Relaxed structures: Fm-3m Rh2P(100) on Pm-3m LaMg(100)

1 cell of Rh2P(100) on 1 of LaMg(100), with [01-1] along [010]; the film is strained by +1.9% and +1.9% in the plane and −0.5% along its normal. The learned potential PET-MAD placed the film on the substrate, for up to three pairs of terminations. DFT then relaxed up to 6 Å on each side of the interface, with the rest of the substrate held and the rest of the film rigid, and the same atoms of each slab alone.

The interface (3 La, 3 Mg, 5 P and 10 Rh atoms), relaxed in r2SCAN+rVV10:
21
Lattice="3.9634 0 0 0 3.9634 0 0 0 38.4" pbc="T T F"
Mg 1.984 1.974 7.106
La 0 3.959 9.081
Mg 1.984 1.979 11.065
La 0.01 0.006 13.04
Mg 1.997 1.993 14.971
La 0.03 0.028 17.347
Rh 2.039 0.072 19.259
Rh 0.064 2.046 19.259
P 2.051 2.059 20.588
Rh 2.063 0.087 21.979
Rh 0.079 2.072 21.979
P 0.084 0.095 23.324
Rh 2.067 0.097 24.688
Rh 0.086 2.079 24.688
P 2.067 2.079 26.055
Rh 2.065 0.096 27.408
Rh 0.084 2.077 27.408
P 0.083 0.098 28.745
Rh 2.066 0.099 30.136
Rh 0.084 2.081 30.135
P 2.065 2.081 31.293

The strained slab of Fm-3m Rh2P(100) alone (5 P and 10 Rh atoms), relaxed in r2SCAN+rVV10:
15
Lattice="3.9634 0 0 0 3.9634 0 0 0 25.6" pbc="T T F"
Rh 2.081 0.112 6.809
Rh 0.099 2.095 6.81
P 2.08 2.092 8.067
Rh 2.078 0.11 9.452
Rh 0.097 2.091 9.452
P 0.096 0.109 10.815
Rh 2.077 0.109 12.159
Rh 0.095 2.091 12.159
P 2.077 2.091 13.527
Rh 2.075 0.108 14.88
Rh 0.094 2.089 14.88
P 0.093 0.11 16.216
Rh 2.075 0.112 17.608
Rh 0.094 2.093 17.607
P 2.075 2.093 18.765

The interface (3 La, 3 Mg, 5 P and 10 Rh atoms), relaxed in r2SCAN+rVV10:
21
Lattice="3.9634 0 0 0 3.9634 0 0 0 35.84" pbc="T T F"
La 3.96 3.962 6.507
Mg 1.98 1.981 8.351
La 3.959 0.001 10.32
Mg 1.977 1.982 12.34
La 3.958 3.963 14.375
Mg 1.976 1.981 15.838
Rh 3.958 1.979 17.4
Rh 1.975 3.962 17.4
P 3.956 3.959 18.687
Rh 3.953 1.974 20.099
Rh 1.972 3.955 20.099
P 1.971 1.973 21.457
Rh 3.953 1.972 22.816
Rh 1.971 3.954 22.816
P 3.953 3.954 24.183
Rh 3.95 1.971 25.536
Rh 1.969 3.952 25.536
P 1.968 1.973 26.873
Rh 3.95 1.974 28.264
Rh 1.969 3.956 28.264
P 3.95 3.956 29.422

The interface (3 La, 3 Mg, 5 P and 10 Rh atoms), relaxed in r2SCAN+rVV10:
21
Lattice="3.9634 0 0 0 3.9634 0 0 0 38.4" pbc="T T F"
Mg 1.984 1.974 7.508
La 0 3.959 9.482
Mg 1.984 1.979 11.466
La 0.002 3.961 13.438
Mg 1.984 1.98 15.386
La 0.002 3.962 17.608
P 1.984 1.981 18.89
Rh 0.002 1.981 20.124
Rh 1.984 3.963 20.124
P 0.002 3.963 21.61
Rh 0.002 1.981 22.878
Rh 1.984 3.963 22.878
P 1.984 1.981 24.247
Rh 0.003 1.981 25.614
Rh 1.984 3.963 25.614
P 0.003 0.001 26.977
Rh 1.985 0 28.319
Rh 0.004 1.982 28.319
P 1.99 1.986 29.737
Rh 1.994 0.004 30.938
Rh 0.012 1.988 30.938

The strained slab of Fm-3m Rh2P(100) alone (5 P and 10 Rh atoms), relaxed in r2SCAN+rVV10:
15
Lattice="3.9634 0 0 0 3.9634 0 0 0 25.6" pbc="T T F"
P 1.983 1.984 6.846
Rh 1.983 0.002 7.975
Rh 0.001 1.984 7.975
P 0.002 0.001 9.411
Rh 1.984 0.001 10.718
Rh 0.002 1.983 10.718
P 1.984 1.983 12.075
Rh 1.984 0.001 13.443
Rh 0.003 1.983 13.443
P 0.003 0.002 14.806
Rh 1.986 0.002 16.147
Rh 0.004 1.983 16.147
P 1.99 1.988 17.565
Rh 1.994 0.005 18.767
Rh 0.012 1.99 18.766
